Relaxed structures from a DFT study of an adlayer of CHC on Co/Si-terminated CoSi2(110)

They can include metastable forms and reference structures, such as a clean host or a free molecule. Learned potentials proposed many of the starting structures, and made any amorphous part.

A slab (C2Co30HSi60), relaxed in rev-vdW-DF2 with the first 54 atoms held:
93
Lattice="11.3475 0 0 -3.7825 10.6985 0 0 0 25" pbc="T T F"
Co 0 0 6
Si 6.935 0.446 6
Si 9.456 1.337 6
Co 5.043 1.783 6
Si 0.63 2.229 6
Si 3.152 3.12 6
Co -1.261 3.566 6
Si 5.674 4.012 6
Si 8.195 4.904 6
Co 3.783 5.349 6
Si -0.63 5.795 6
Si 1.891 6.687 6
Co -2.522 7.132 6
Si 4.413 7.578 6
Si 6.935 8.47 6
Co 2.522 8.915 6
Si -1.891 9.361 6
Si 0.63 10.253 6
Si 1.261 0.446 7.891
Co 8.195 0.892 7.891
Si 3.783 1.337 7.891
Si 6.304 2.229 7.891
Co 1.891 2.675 7.891
Si 8.826 3.12 7.891
Si 0 4.012 7.891
Co 6.935 4.458 7.891
Si 2.522 4.904 7.891
Si 5.043 5.795 7.891
Co 0.63 6.241 7.891
Si 7.565 6.687 7.891
Si -1.261 7.578 7.891
Co 5.674 8.024 7.891
Si 1.261 8.47 7.891
Si 3.782 9.361 7.891
Co -0.63 9.807 7.891
Si 6.304 10.253 7.891
Co 0 0 9.783
Si 6.935 0.446 9.783
Si 9.456 1.337 9.783
Co 5.043 1.783 9.783
Si 0.63 2.229 9.783
Si 3.152 3.12 9.783
Co -1.261 3.566 9.783
Si 5.674 4.012 9.783
Si 8.195 4.904 9.783
Co 3.783 5.349 9.783
Si -0.63 5.795 9.783
Si 1.891 6.687 9.783
Co -2.522 7.132 9.783
Si 4.413 7.578 9.783
Si 6.935 8.47 9.783
Co 2.522 8.915 9.783
Si -1.891 9.361 9.783
Si 0.63 10.253 9.783
Co 8.197 0.888 11.608
Co 6.931 4.446 11.62
Si 2.51 4.938 11.65
Co 5.689 8.013 11.607
Si 1.238 0.442 11.698
Si 3.804 1.337 11.69
Si 6.293 2.216 11.711
Co 1.903 2.684 11.721
Si 8.822 3.113 11.695
Si -0.028 4.006 11.699
Si 5.041 5.789 11.682
Co 0.605 6.237 11.656
Si 7.571 6.673 11.694
Si -1.288 7.58 11.698
Si 1.276 8.441 11.664
Si 3.789 9.351 11.678
Co -0.616 9.825 11.731
Si 6.297 10.245 11.684
Si 6.977 0.417 13.546
Si 0.514 2.189 13.464
Si 5.674 4.026 13.537
Co 3.78 5.361 13.533
Si -0.665 5.782 13.506
Si 1.914 6.687 13.521
Si 4.449 7.569 13.522
Co 2.546 8.885 13.528
Si -1.989 9.325 13.479
Si 9.364 1.306 13.574
Co 5.084 1.768 13.62
Si 3.092 3.227 13.622
Co 10.038 3.557 13.576
Si 8.112 4.867 13.562
Co 8.792 7.105 13.58
Si 6.859 8.426 13.567
Si 0.688 10.161 13.595
Co 7.504 10.674 13.561
C 3.499 1.832 14.69
C 3.98 0.639 15.066
H 4.151 0.306 16.096

A slab (C2Co30HSi60), relaxed in rev-vdW-DF2 with the first 54 atoms held:
93
Lattice="11.3475 0 0 -3.7825 10.6985 0 0 0 25" pbc="T T F"
Co 0 0 6
Si 6.935 0.446 6
Si 9.456 1.337 6
Co 5.043 1.783 6
Si 0.63 2.229 6
Si 3.152 3.12 6
Co -1.261 3.566 6
Si 5.674 4.012 6
Si 8.195 4.904 6
Co 3.783 5.349 6
Si -0.63 5.795 6
Si 1.891 6.687 6
Co -2.522 7.132 6
Si 4.413 7.578 6
Si 6.935 8.47 6
Co 2.522 8.915 6
Si -1.891 9.361 6
Si 0.63 10.253 6
Si 1.261 0.446 7.891
Co 8.195 0.892 7.891
Si 3.783 1.337 7.891
Si 6.304 2.229 7.891
Co 1.891 2.675 7.891
Si 8.826 3.12 7.891
Si 0 4.012 7.891
Co 6.935 4.458 7.891
Si 2.522 4.904 7.891
Si 5.043 5.795 7.891
Co 0.63 6.241 7.891
Si 7.565 6.687 7.891
Si -1.261 7.578 7.891
Co 5.674 8.024 7.891
Si 1.261 8.47 7.891
Si 3.782 9.361 7.891
Co -0.63 9.807 7.891
Si 6.304 10.253 7.891
Co 0 0 9.783
Si 6.935 0.446 9.783
Si 9.456 1.337 9.783
Co 5.043 1.783 9.783
Si 0.63 2.229 9.783
Si 3.152 3.12 9.783
Co -1.261 3.566 9.783
Si 5.674 4.012 9.783
Si 8.195 4.904 9.783
Co 3.783 5.349 9.783
Si -0.63 5.795 9.783
Si 1.891 6.687 9.783
Co -2.522 7.132 9.783
Si 4.413 7.578 9.783
Si 6.935 8.47 9.783
Co 2.522 8.915 9.783
Si -1.891 9.361 9.783
Si 0.63 10.253 9.783
Co 8.2 0.869 11.602
Si 8.805 3.086 11.646
Co 6.964 4.455 11.616
Si -1.319 7.617 11.643
Co 5.685 8.011 11.604
Si 3.832 9.354 11.644
Co -0.606 9.796 11.639
Si 1.265 0.434 11.69
Si 3.818 1.341 11.721
Si 6.307 2.226 11.695
Co 1.91 2.674 11.656
Si 0.009 3.974 11.665
Si 2.52 4.936 11.728
Si 5.074 5.793 11.669
Si 7.584 6.682 11.727
Si 1.325 8.515 11.719
Si 6.337 10.243 11.704
Co 0.566 6.299 11.851
Si -0.931 5.546 13.437
Si 0.598 2.208 13.517
Si 3.181 3.148 13.524
Co 10.007 3.428 13.489
Co 3.896 5.345 13.531
Si 6.913 8.436 13.532
Co 2.684 9.05 13.514
Si 0.66 10.258 13.546
Si 7.04 0.562 13.596
Si 9.44 1.224 13.558
Co 5.085 1.801 13.587
Si 5.757 4.016 13.574
Si 2.216 6.809 13.606
Co -2.477 7.204 13.629
Si -1.788 9.439 13.565
Co -3.737 10.649 13.583
Si 8.071 4.849 13.654
Si 4.576 7.646 13.65
C 0.444 6.782 13.908
C -0.723 7.215 14.541
H -0.7 7.45 15.616

A slab (C8Co30H4Si60), relaxed in rev-vdW-DF2 with the first 54 atoms held:
102
Lattice="11.3475 0 0 -3.7825 10.6985 0 0 0 25" pbc="T T F"
Co 0 0 6
Si 6.935 0.446 6
Si 9.456 1.337 6
Co 5.043 1.783 6
Si 0.63 2.229 6
Si 3.152 3.12 6
Co -1.261 3.566 6
Si 5.674 4.012 6
Si 8.195 4.904 6
Co 3.783 5.349 6
Si -0.63 5.795 6
Si 1.891 6.687 6
Co -2.522 7.132 6
Si 4.413 7.578 6
Si 6.935 8.47 6
Co 2.522 8.915 6
Si -1.891 9.361 6
Si 0.63 10.253 6
Si 1.261 0.446 7.891
Co 8.195 0.892 7.891
Si 3.783 1.337 7.891
Si 6.304 2.229 7.891
Co 1.891 2.675 7.891
Si 8.826 3.12 7.891
Si 0 4.012 7.891
Co 6.935 4.458 7.891
Si 2.522 4.904 7.891
Si 5.043 5.795 7.891
Co 0.63 6.241 7.891
Si 7.565 6.687 7.891
Si -1.261 7.578 7.891
Co 5.674 8.024 7.891
Si 1.261 8.47 7.891
Si 3.782 9.361 7.891
Co -0.63 9.807 7.891
Si 6.304 10.253 7.891
Co 0 0 9.783
Si 6.935 0.446 9.783
Si 9.456 1.337 9.783
Co 5.043 1.783 9.783
Si 0.63 2.229 9.783
Si 3.152 3.12 9.783
Co -1.261 3.566 9.783
Si 5.674 4.012 9.783
Si 8.195 4.904 9.783
Co 3.783 5.349 9.783
Si -0.63 5.795 9.783
Si 1.891 6.687 9.783
Co -2.522 7.132 9.783
Si 4.413 7.578 9.783
Si 6.935 8.47 9.783
Co 2.522 8.915 9.783
Si -1.891 9.361 9.783
Si 0.63 10.253 9.783
Si 3.77 1.364 11.633
Si 6.317 2.203 11.633
Si 7.552 6.713 11.633
Si -1.248 7.552 11.633
Si 1.24 0.448 11.662
Co 8.211 0.913 11.694
Co 1.875 2.653 11.693
Si 8.846 3.119 11.662
Si -0.019 4.038 11.671
Co 6.934 4.458 11.716
Si 2.54 4.877 11.671
Si 5.023 5.797 11.662
Co 0.646 6.263 11.694
Co 5.658 8.002 11.693
Si 1.281 8.468 11.662
Si 3.764 9.388 11.671
Co -0.631 9.807 11.716
Si 6.322 10.226 11.671
Si 6.867 0.437 13.487
Si 9.461 1.27 13.549
Co 5.043 1.783 13.503
Si 0.626 2.297 13.549
Si 3.219 3.129 13.488
Si 5.699 3.915 13.547
Si 8.17 5.001 13.547
Si -0.698 5.786 13.488
Si 1.896 6.619 13.549
Co -2.522 7.133 13.503
Si 4.409 7.646 13.549
Si 7.001 8.479 13.488
Si -1.866 9.264 13.546
Si 0.605 10.35 13.547
Co 11.319 0.015 13.602
Co -1.233 3.551 13.602
Co 3.754 5.364 13.602
Co 2.55 8.9 13.602
C 8.53 3.647 14.685
C 5.339 5.268 14.685
C 0.965 8.997 14.686
C -2.226 10.617 14.685
C 1.047 1.112 15.038
C 9.039 2.454 15.038
C 4.83 6.461 15.038
C 1.475 7.804 15.038
H 0.865 1.46 16.062
H 9.22 2.106 16.062
H 4.647 6.809 16.062
H 1.655 7.456 16.062

A slab (C8Co30H4Si60), relaxed in rev-vdW-DF2 with the first 54 atoms held:
102
Lattice="11.3475 0 0 -3.7825 10.6985 0 0 0 25" pbc="T T F"
Co 0 0 6
Si 6.935 0.446 6
Si 9.456 1.337 6
Co 5.043 1.783 6
Si 0.63 2.229 6
Si 3.152 3.12 6
Co -1.261 3.566 6
Si 5.674 4.012 6
Si 8.195 4.904 6
Co 3.783 5.349 6
Si -0.63 5.795 6
Si 1.891 6.687 6
Co -2.522 7.132 6
Si 4.413 7.578 6
Si 6.935 8.47 6
Co 2.522 8.915 6
Si -1.891 9.361 6
Si 0.63 10.253 6
Si 1.261 0.446 7.891
Co 8.195 0.892 7.891
Si 3.783 1.337 7.891
Si 6.304 2.229 7.891
Co 1.891 2.675 7.891
Si 8.826 3.12 7.891
Si 0 4.012 7.891
Co 6.935 4.458 7.891
Si 2.522 4.904 7.891
Si 5.043 5.795 7.891
Co 0.63 6.241 7.891
Si 7.565 6.687 7.891
Si -1.261 7.578 7.891
Co 5.674 8.024 7.891
Si 1.261 8.47 7.891
Si 3.782 9.361 7.891
Co -0.63 9.807 7.891
Si 6.304 10.253 7.891
Co 0 0 9.783
Si 6.935 0.446 9.783
Si 9.456 1.337 9.783
Co 5.043 1.783 9.783
Si 0.63 2.229 9.783
Si 3.152 3.12 9.783
Co -1.261 3.566 9.783
Si 5.674 4.012 9.783
Si 8.195 4.904 9.783
Co 3.783 5.349 9.783
Si -0.63 5.795 9.783
Si 1.891 6.687 9.783
Co -2.522 7.132 9.783
Si 4.413 7.578 9.783
Si 6.935 8.47 9.783
Co 2.522 8.915 9.783
Si -1.891 9.361 9.783
Si 0.63 10.253 9.783
Si 8.809 3.145 11.648
Si 0.011 3.997 11.624
Si 1.244 8.494 11.648
Si 3.793 9.346 11.624
Si 1.249 0.476 11.663
Co 8.191 0.881 11.726
Si 3.801 1.303 11.656
Si 6.282 2.23 11.671
Co 1.919 2.7 11.676
Co 6.906 4.433 11.704
Si 2.537 4.939 11.663
Si 5.032 5.825 11.663
Co 0.625 6.23 11.726
Si 7.584 6.653 11.656
Si -1.283 7.58 11.671
Co 5.702 8.049 11.676
Co -0.659 9.782 11.703
Si 6.319 10.288 11.663
Si 0.548 2.256 13.442
Si 4.33 7.606 13.442
Si 9.462 1.427 13.531
Si 3.166 3.062 13.531
Co -1.269 3.591 13.506
Si 8.253 4.937 13.485
Si 1.898 6.775 13.53
Si 6.949 8.411 13.532
Co 2.514 8.941 13.506
Si 0.687 10.286 13.485
Co 0.028 0.058 13.592
Si 6.966 0.377 13.568
Co 5.008 1.816 13.6
Si 5.663 4.118 13.595
Co 3.809 5.407 13.591
Si -0.597 5.726 13.568
Co 8.79 7.165 13.601
Si -1.902 9.468 13.595
C 6.579 1.723 14.712
C 2.648 4.351 14.689
C -0.986 7.072 14.712
C 6.432 9.702 14.688
C 9.761 0.221 15.028
C 2.196 5.569 15.029
C 6.039 2.893 15.08
C -1.526 8.242 15.08
H 9.645 0.595 16.053
H 5.79 3.22 16.096
H 2.077 5.944 16.053
H -1.774 8.569 16.096

A slab (C8Co30H4Si60), relaxed in rev-vdW-DF2 with the first 54 atoms held:
102
Lattice="11.3475 0 0 -3.7825 10.6985 0 0 0 25" pbc="T T F"
Co 0 0 6
Si 6.935 0.446 6
Si 9.456 1.337 6
Co 5.043 1.783 6
Si 0.63 2.229 6
Si 3.152 3.12 6
Co -1.261 3.566 6
Si 5.674 4.012 6
Si 8.195 4.904 6
Co 3.783 5.349 6
Si -0.63 5.795 6
Si 1.891 6.687 6
Co -2.522 7.132 6
Si 4.413 7.578 6
Si 6.935 8.47 6
Co 2.522 8.915 6
Si -1.891 9.361 6
Si 0.63 10.253 6
Si 1.261 0.446 7.891
Co 8.195 0.892 7.891
Si 3.783 1.337 7.891
Si 6.304 2.229 7.891
Co 1.891 2.675 7.891
Si 8.826 3.12 7.891
Si 0 4.012 7.891
Co 6.935 4.458 7.891
Si 2.522 4.904 7.891
Si 5.043 5.795 7.891
Co 0.63 6.241 7.891
Si 7.565 6.687 7.891
Si -1.261 7.578 7.891
Co 5.674 8.024 7.891
Si 1.261 8.47 7.891
Si 3.782 9.361 7.891
Co -0.63 9.807 7.891
Si 6.304 10.253 7.891
Co 0 0 9.783
Si 6.935 0.446 9.783
Si 9.456 1.337 9.783
Co 5.043 1.783 9.783
Si 0.63 2.229 9.783
Si 3.152 3.12 9.783
Co -1.261 3.566 9.783
Si 5.674 4.012 9.783
Si 8.195 4.904 9.783
Co 3.783 5.349 9.783
Si -0.63 5.795 9.783
Si 1.891 6.687 9.783
Co -2.522 7.132 9.783
Si 4.413 7.578 9.783
Si 6.935 8.47 9.783
Co 2.522 8.915 9.783
Si -1.891 9.361 9.783
Si 0.63 10.253 9.783
Si 3.784 1.312 11.637
Si 6.302 2.255 11.637
Si 7.557 6.725 11.629
Si -1.253 7.54 11.629
Si 1.243 0.46 11.658
Co 8.192 0.89 11.745
Co 1.895 2.676 11.745
Si 8.843 3.106 11.658
Si -0.016 4.035 11.674
Co 6.97 4.47 11.678
Si 2.548 4.889 11.668
Si 5.05 5.765 11.653
Co 0.657 6.247 11.695
Co 5.647 8.018 11.695
Si 1.254 8.5 11.653
Si 3.757 9.375 11.668
Co -0.666 9.795 11.678
Si 6.32 10.23 11.674
Si 9.494 1.285 13.532
Co 5.043 1.783 13.497
Si 0.593 2.281 13.531
Si 5.622 3.969 13.452
Si -0.723 5.786 13.466
Co -2.522 7.132 13.52
Si 7.027 8.478 13.466
Si 0.682 10.295 13.452
Co 11.334 0.003 13.598
Si 6.881 0.493 13.56
Si 3.206 3.073 13.56
Co -1.248 3.563 13.598
Si 8.101 5.005 13.601
Co 3.825 5.345 13.597
Si 1.844 6.772 13.566
Si 4.46 7.492 13.566
Co 2.479 8.919 13.596
Si -1.797 9.26 13.602
C 8.532 3.633 14.697
C 2.245 5.404 14.673
C 4.058 8.861 14.674
C -2.228 10.632 14.697
C 1.039 1.129 15.037
C 9.047 2.438 15.037
C 2.707 4.2 15.051
C 3.597 10.064 15.051
H 0.842 1.474 16.061
H 9.245 2.092 16.061
H 2.884 3.877 16.085
H 3.42 10.388 16.085

A slab (C8Co30H4Si60), relaxed in rev-vdW-DF2 with the first 54 atoms held:
102
Lattice="11.3475 0 0 -3.7825 10.6985 0 0 0 25" pbc="T T F"
Co 0 0 6
Si 6.935 0.446 6
Si 9.456 1.337 6
Co 5.043 1.783 6
Si 0.63 2.229 6
Si 3.152 3.12 6
Co -1.261 3.566 6
Si 5.674 4.012 6
Si 8.195 4.904 6
Co 3.783 5.349 6
Si -0.63 5.795 6
Si 1.891 6.687 6
Co -2.522 7.132 6
Si 4.413 7.578 6
Si 6.935 8.47 6
Co 2.522 8.915 6
Si -1.891 9.361 6
Si 0.63 10.253 6
Si 1.261 0.446 7.891
Co 8.195 0.892 7.891
Si 3.783 1.337 7.891
Si 6.304 2.229 7.891
Co 1.891 2.675 7.891
Si 8.826 3.12 7.891
Si 0 4.012 7.891
Co 6.935 4.458 7.891
Si 2.522 4.904 7.891
Si 5.043 5.795 7.891
Co 0.63 6.241 7.891
Si 7.565 6.687 7.891
Si -1.261 7.578 7.891
Co 5.674 8.024 7.891
Si 1.261 8.47 7.891
Si 3.782 9.361 7.891
Co -0.63 9.807 7.891
Si 6.304 10.253 7.891
Co 0 0 9.783
Si 6.935 0.446 9.783
Si 9.456 1.337 9.783
Co 5.043 1.783 9.783
Si 0.63 2.229 9.783
Si 3.152 3.12 9.783
Co -1.261 3.566 9.783
Si 5.674 4.012 9.783
Si 8.195 4.904 9.783
Co 3.783 5.349 9.783
Si -0.63 5.795 9.783
Si 1.891 6.687 9.783
Co -2.522 7.132 9.783
Si 4.413 7.578 9.783
Si 6.935 8.47 9.783
Co 2.522 8.915 9.783
Si -1.891 9.361 9.783
Si 0.63 10.253 9.783
Si 2.527 4.872 11.63
Si 5.03 5.838 11.639
Si 7.563 6.666 11.634
Si -1.264 7.591 11.65
Si 1.28 0.392 11.655
Co 8.198 0.909 11.712
Si 3.783 1.365 11.666
Si 6.278 2.241 11.658
Co 1.859 2.655 11.688
Si 8.815 3.16 11.657
Si -0.023 4.018 11.664
Co 6.9 4.446 11.682
Co 0.641 6.221 11.732
Co 5.686 8.062 11.701
Si 1.281 8.465 11.667
Si 3.777 9.351 11.661
Co -0.577 9.793 11.698
Si 6.324 10.263 11.665
Si 3.22 3.204 13.433
Si 6.924 0.393 13.503
Si 9.463 1.434 13.529
Si 0.659 2.133 13.548
Si 8.216 4.945 13.474
Co 3.784 5.38 13.51
Si -0.695 5.84 13.543
Co 8.807 7.128 13.509
Si 4.342 7.567 13.473
Si -1.939 9.307 13.463
Co 5.008 1.831 13.594
Co 10.045 3.583 13.583
Si 5.667 4.13 13.595
Si 1.909 6.611 13.575
Si 6.942 8.39 13.586
Co 2.52 8.961 13.597
Si 0.585 10.353 13.577
Co -3.745 10.675 13.597
C 9.8 0.069 14.662
C 6.564 1.705 14.699
C 0.277 3.508 14.657
C 1.367 7.91 14.713
C -0.154 4.722 15.034
C 6.114 2.922 15.055
C 1.035 9.161 15.069
C 6.461 9.562 15.052
H 5.916 3.251 16.082
H -0.29 5.061 16.069
H 6.624 9.244 16.089
H 1.018 9.572 16.085

A slab (C12Co30H6Si60), relaxed in rev-vdW-DF2 with the first 54 atoms held:
108
Lattice="11.3475 0 0 -3.7825 10.6985 0 0 0 25" pbc="T T F"
Co 0 0 6
Si 6.935 0.446 6
Si 9.456 1.337 6
Co 5.043 1.783 6
Si 0.63 2.229 6
Si 3.152 3.12 6
Co -1.261 3.566 6
Si 5.674 4.012 6
Si 8.195 4.904 6
Co 3.783 5.349 6
Si -0.63 5.795 6
Si 1.891 6.687 6
Co -2.522 7.132 6
Si 4.413 7.578 6
Si 6.935 8.47 6
Co 2.522 8.915 6
Si -1.891 9.361 6
Si 0.63 10.253 6
Si 1.261 0.446 7.891
Co 8.195 0.892 7.891
Si 3.783 1.337 7.891
Si 6.304 2.229 7.891
Co 1.891 2.675 7.891
Si 8.826 3.12 7.891
Si 0 4.012 7.891
Co 6.935 4.458 7.891
Si 2.522 4.904 7.891
Si 5.043 5.795 7.891
Co 0.63 6.241 7.891
Si 7.565 6.687 7.891
Si -1.261 7.578 7.891
Co 5.674 8.024 7.891
Si 1.261 8.47 7.891
Si 3.782 9.361 7.891
Co -0.63 9.807 7.891
Si 6.304 10.253 7.891
Co 0 0 9.783
Si 6.935 0.446 9.783
Si 9.456 1.337 9.783
Co 5.043 1.783 9.783
Si 0.63 2.229 9.783
Si 3.152 3.12 9.783
Co -1.261 3.566 9.783
Si 5.674 4.012 9.783
Si 8.195 4.904 9.783
Co 3.783 5.349 9.783
Si -0.63 5.795 9.783
Si 1.891 6.687 9.783
Co -2.522 7.132 9.783
Si 4.413 7.578 9.783
Si 6.935 8.47 9.783
Co 2.522 8.915 9.783
Si -1.891 9.361 9.783
Si 0.63 10.253 9.783
Si 1.287 0.415 11.633
Si 6.29 2.229 11.641
Si 8.813 3.142 11.625
Si 0.003 4.011 11.626
Si 2.521 4.882 11.641
Si 1.249 8.464 11.618
Si 3.782 9.367 11.624
Co 8.21 0.902 11.699
Si 3.8 1.372 11.671
Co 1.879 2.662 11.665
Si 4.991 5.822 11.686
Co 0.616 6.227 11.7
Si 7.595 6.667 11.679
Si -1.301 7.606 11.678
Co -0.581 9.804 11.691
Si 6.339 10.257 11.662
Co 6.885 4.458 11.792
Co 5.677 8.026 11.752
Si 6.892 0.356 13.426
Si 3.196 3.157 13.445
Si 9.503 1.455 13.485
Co -1.253 3.595 13.517
Si 8.261 4.857 13.516
Si -0.677 5.851 13.494
Si 1.864 6.655 13.522
Si 4.288 7.663 13.486
Si 6.993 8.533 13.5
Co 2.448 8.958 13.518
Si -1.892 9.365 13.492
Co 0.088 0.033 13.575
Co 5.019 1.852 13.599
Si 0.722 2.175 13.59
Co 3.673 5.369 13.614
Co -2.526 7.191 13.638
Si 0.54 10.382 13.615
Si 5.718 4.049 13.693
C 9.83 0.109 14.635
C 6.631 1.547 14.743
C 0.289 3.558 14.673
C 1.37 7.918 14.727
C 5.171 5.419 14.759
C -0.237 4.74 15.024
C 4.643 6.622 15.047
C 6.437 9.58 15.013
C 6.274 2.759 15.117
C 8.123 5.839 15.058
C 1.056 9.173 15.084
C 8.407 6.943 15.621
H -0.506 5.071 16.036
H 4.343 6.96 16.048
H 6.25 3.196 16.121
H 6.522 9.233 16.052
H 1.115 9.605 16.09
H 8.443 7.534 16.526

A slab (C12Co30H6Si60), relaxed in rev-vdW-DF2 with the first 54 atoms held:
108
Lattice="11.3475 0 0 -3.7825 10.6985 0 0 0 25" pbc="T T F"
Co 0 0 6
Si 6.935 0.446 6
Si 9.456 1.337 6
Co 5.043 1.783 6
Si 0.63 2.229 6
Si 3.152 3.12 6
Co -1.261 3.566 6
Si 5.674 4.012 6
Si 8.195 4.904 6
Co 3.783 5.349 6
Si -0.63 5.795 6
Si 1.891 6.687 6
Co -2.522 7.132 6
Si 4.413 7.578 6
Si 6.935 8.47 6
Co 2.522 8.915 6
Si -1.891 9.361 6
Si 0.63 10.253 6
Si 1.261 0.446 7.891
Co 8.195 0.892 7.891
Si 3.783 1.337 7.891
Si 6.304 2.229 7.891
Co 1.891 2.675 7.891
Si 8.826 3.12 7.891
Si 0 4.012 7.891
Co 6.935 4.458 7.891
Si 2.522 4.904 7.891
Si 5.043 5.795 7.891
Co 0.63 6.241 7.891
Si 7.565 6.687 7.891
Si -1.261 7.578 7.891
Co 5.674 8.024 7.891
Si 1.261 8.47 7.891
Si 3.782 9.361 7.891
Co -0.63 9.807 7.891
Si 6.304 10.253 7.891
Co 0 0 9.783
Si 6.935 0.446 9.783
Si 9.456 1.337 9.783
Co 5.043 1.783 9.783
Si 0.63 2.229 9.783
Si 3.152 3.12 9.783
Co -1.261 3.566 9.783
Si 5.674 4.012 9.783
Si 8.195 4.904 9.783
Co 3.783 5.349 9.783
Si -0.63 5.795 9.783
Si 1.891 6.687 9.783
Co -2.522 7.132 9.783
Si 4.413 7.578 9.783
Si 6.935 8.47 9.783
Co 2.522 8.915 9.783
Si -1.891 9.361 9.783
Si 0.63 10.253 9.783
Si 1.281 0.412 11.638
Si 6.297 2.197 11.648
Si 8.819 3.138 11.618
Si 0.001 4.008 11.633
Si 2.509 4.884 11.637
Si 1.255 8.468 11.627
Si 3.78 9.365 11.639
Co 8.214 0.905 11.711
Si 3.81 1.376 11.681
Co 1.883 2.653 11.677
Co 6.896 4.456 11.748
Si 4.987 5.83 11.671
Co 0.605 6.233 11.7
Si 7.593 6.671 11.678
Si -1.307 7.607 11.68
Co -0.587 9.803 11.687
Si 6.337 10.256 11.663
Co 5.676 8.022 11.761
Si 6.912 0.377 13.449
Si 9.483 1.454 13.506
Si 3.192 3.148 13.467
Co -1.27 3.593 13.523
Si 5.583 4.039 13.498
Si 8.245 4.861 13.494
Si -0.691 5.845 13.491
Si 1.854 6.665 13.525
Si 4.301 7.651 13.523
Si 6.984 8.531 13.513
Co 2.467 8.962 13.525
Si -1.898 9.359 13.491
Co 0.082 0.031 13.581
Co 5.048 1.867 13.631
Si 0.705 2.176 13.59
Co 3.656 5.38 13.587
Co -2.538 7.189 13.642
Si 0.555 10.369 13.582
C 9.835 0.107 14.652
C 0.274 3.559 14.676
C 5.191 5.318 14.716
C 1.379 7.934 14.735
C 6.607 1.353 14.954
C -0.252 4.74 15.025
C 8.094 5.826 15.042
C 4.686 6.522 15.046
C 6.444 9.579 15.03
C 1.049 9.189 15.074
C 5.846 2.228 15.482
C 8.384 6.923 15.617
H -0.518 5.076 16.036
H 4.424 6.851 16.061
H 6.542 9.236 16.068
H 1.092 9.636 16.075
H 5.623 2.851 16.339
H 8.416 7.501 16.531

A slab (C12Co30H6Si60), relaxed in rev-vdW-DF2 with the first 54 atoms held:
108
Lattice="11.3475 0 0 -3.7825 10.6985 0 0 0 25" pbc="T T F"
Co 0 0 6
Si 6.935 0.446 6
Si 9.456 1.337 6
Co 5.043 1.783 6
Si 0.63 2.229 6
Si 3.152 3.12 6
Co -1.261 3.566 6
Si 5.674 4.012 6
Si 8.195 4.904 6
Co 3.783 5.349 6
Si -0.63 5.795 6
Si 1.891 6.687 6
Co -2.522 7.132 6
Si 4.413 7.578 6
Si 6.935 8.47 6
Co 2.522 8.915 6
Si -1.891 9.361 6
Si 0.63 10.253 6
Si 1.261 0.446 7.891
Co 8.195 0.892 7.891
Si 3.783 1.337 7.891
Si 6.304 2.229 7.891
Co 1.891 2.675 7.891
Si 8.826 3.12 7.891
Si 0 4.012 7.891
Co 6.935 4.458 7.891
Si 2.522 4.904 7.891
Si 5.043 5.795 7.891
Co 0.63 6.241 7.891
Si 7.565 6.687 7.891
Si -1.261 7.578 7.891
Co 5.674 8.024 7.891
Si 1.261 8.47 7.891
Si 3.782 9.361 7.891
Co -0.63 9.807 7.891
Si 6.304 10.253 7.891
Co 0 0 9.783
Si 6.935 0.446 9.783
Si 9.456 1.337 9.783
Co 5.043 1.783 9.783
Si 0.63 2.229 9.783
Si 3.152 3.12 9.783
Co -1.261 3.566 9.783
Si 5.674 4.012 9.783
Si 8.195 4.904 9.783
Co 3.783 5.349 9.783
Si -0.63 5.795 9.783
Si 1.891 6.687 9.783
Co -2.522 7.132 9.783
Si 4.413 7.578 9.783
Si 6.935 8.47 9.783
Co 2.522 8.915 9.783
Si -1.891 9.361 9.783
Si 0.63 10.253 9.783
Si 1.269 0.422 11.648
Si 6.311 2.203 11.643
Si 8.814 3.122 11.612
Si -0.009 4.013 11.636
Si 2.498 4.906 11.609
Si 5.027 5.817 11.646
Co 8.22 0.881 11.674
Si 3.808 1.345 11.653
Co 1.894 2.665 11.702
Co 6.914 4.461 11.727
Co 0.597 6.247 11.719
Si 7.596 6.668 11.68
Si -1.311 7.607 11.677
Si 1.292 8.447 11.658
Si 3.745 9.37 11.686
Co -0.596 9.815 11.705
Si 6.326 10.246 11.657
Co 5.679 8.025 11.755
Si 6.876 0.421 13.45
Si 9.408 1.442 13.546
Si 0.625 2.158 13.526
Si 3.147 3.234 13.503
Co 10.053 3.573 13.522
Si 5.657 3.954 13.544
Si 8.242 4.862 13.49
Co 3.721 5.371 13.516
Si -0.691 5.821 13.492
Si 1.909 6.639 13.475
Si 4.349 7.623 13.522
Si 6.974 8.51 13.521
Si -1.935 9.353 13.472
Si 0.644 10.293 13.527
Co 0.038 0.015 13.57
Co 5.086 1.797 13.586
Co -2.534 7.186 13.649
Co 2.471 8.957 13.632
C 9.81 0.085 14.662
C 3.504 1.898 14.658
C 0.274 3.528 14.655
C 5.24 5.3 14.681
C 3.907 0.671 15.033
C -0.24 4.71 15.017
C 8.092 5.823 15.041
C 4.735 6.489 15.043
C 1.652 7.599 15.007
C 6.449 9.564 15.038
C 8.387 6.912 15.627
C 1.914 8.708 15.576
H -0.48 5.045 16.034
H 4.025 0.341 16.073
H 4.46 6.799 16.06
H 6.58 9.23 16.076
H 8.425 7.486 16.542
H 1.898 9.289 16.489
